Relaxed surfaces of Ba2NiPtO6 (P21/m)

Miller indices refer to the conventional cell with roughly a = 5.2 Å, b = 5.7 Å, c = 9.7 Å, beta = 90.0°. A slab's termination, or an adsorbate's site, needn't be the most stable one. Unless it was free, the lattice is the bulk crystal's, which may come from another functional.

A (203) slab (24 Ba, 12 Ni, 72 O and 12 Pt atoms), relaxed in r2SCAN+U with the first 44 atoms held:
120
Lattice="5.6936 0 0 0 24.9577 0 0 0 27.464" pbc="T T F"
O 3.006 6.746 11.444
O 5.534 6.746 11.444
O 0.159 1.982 11.96
O 2.688 1.982 11.96
Ba 4.27 11.259 12.183
Ba 4.27 15.344 12.246
O 3.01 20.487 12.205
O 5.53 20.487 12.205
Pt 1.423 0.545 12.587
O 1.423 11.12 12.624
Ni 1.423 13.019 12.587
O 1.423 14.901 12.565
Ni 4.27 6.564 12.846
O 4.27 8.463 12.81
Pt 4.27 19.039 12.847
O 4.27 4.683 12.869
Ba 1.423 4.24 13.188
O 0.163 24.055 13.229
O 2.684 24.055 13.229
Ba 1.423 8.325 13.251
O 3.006 17.601 13.474
O 5.534 17.601 13.474
O 0.159 12.838 13.99
O 2.688 12.838 13.99
O 3.01 6.385 14.236
O 5.53 6.385 14.236
Ba 4.27 22.115 14.213
Ba 4.27 1.242 14.276
O 1.423 0.799 14.595
Pt 1.423 11.401 14.617
Ni 1.423 23.875 14.618
O 1.423 21.976 14.654
O 4.27 19.319 14.84
Pt 4.27 4.937 14.877
O 4.27 15.538 14.899
Ni 4.27 17.42 14.877
Ba 1.423 15.096 15.218
O 0.163 9.953 15.259
O 2.684 9.953 15.259
Ba 1.423 19.181 15.281
O 3.006 3.5 15.504
O 5.534 3.5 15.504
O 0.159 23.694 16.021
O 2.688 23.694 16.021
O 5.201 22.232 7.18
O 0.056 5.146 8.175
O 2.742 5.148 8.184
O 1.148 17.954 8.24
Ba 4.33 18.57 8.327
Ni 1.092 16.231 8.399
O 1.367 14.326 8.532
Pt 1.397 3.924 8.601
O 4.234 11.614 8.642
Pt 4.261 22.176 8.636
O 2.917 23.43 8.603
O 4.257 8.011 8.765
Ni 4.246 9.852 8.836
Ba 4.219 14.137 8.753
Ba 1.411 7.233 9.12
O 0.146 2.412 9.192
O 2.651 2.417 9.18
Ba 1.4 11.551 9.416
O 5.524 20.686 9.426
O 3.051 20.822 9.463
O 0.121 16.055 9.934
Ba 4.193 0.504 10.013
O 2.872 15.999 10.116
Ba 4.251 4.413 10.246
O 2.927 9.588 10.162
O 5.585 9.598 10.152
Ni 1.403 2.157 10.541
O 1.406 4.027 10.542
Pt 1.445 14.676 10.547
O 1.398 0.281 10.592
O 4.323 22.497 10.652
Pt 4.265 8.172 10.796
Ni 4.304 20.638 10.812
O 4.268 18.754 10.853
Ba 1.445 18.305 11.047
Ba 1.463 22.465 11.052
O 0.134 13.206 11.16
O 2.703 13.206 11.165
O 2.991 17.234 16.299
O 5.559 17.233 16.304
Ba 4.23 7.975 16.412
Ba 4.248 12.135 16.417
O 1.425 11.686 16.611
Ni 1.39 9.802 16.652
Pt 1.428 22.268 16.668
O 1.37 7.942 16.812
O 4.288 1.455 16.922
Ni 4.291 3.325 16.923
O 4.296 5.201 16.872
Pt 4.248 15.763 16.917
Ba 1.442 1.069 17.218
O 2.821 14.44 17.348
O 0.108 20.842 17.312
O 2.767 20.852 17.302
Ba 1.501 4.978 17.451
O 5.573 14.385 17.53
O 2.643 9.617 18.001
O 0.17 9.753 18.038
Ba 4.294 18.889 18.048
O 3.043 3.064 18.284
O 5.548 3.07 18.272
Ba 4.283 23.206 18.344
Ni 1.448 20.587 18.628
Ba 1.475 16.303 18.711
O 1.437 22.429 18.699
Pt 1.433 8.263 18.828
O 1.46 18.825 18.822
Pt 4.297 1.558 18.863
O 2.777 7.009 18.86
O 4.326 16.114 18.932
Ba 1.364 11.87 19.137
Ni 4.602 14.209 19.065
O 4.547 12.486 19.224
O 2.952 0.334 19.28
O 5.638 0.336 19.289
O 0.492 8.208 20.284
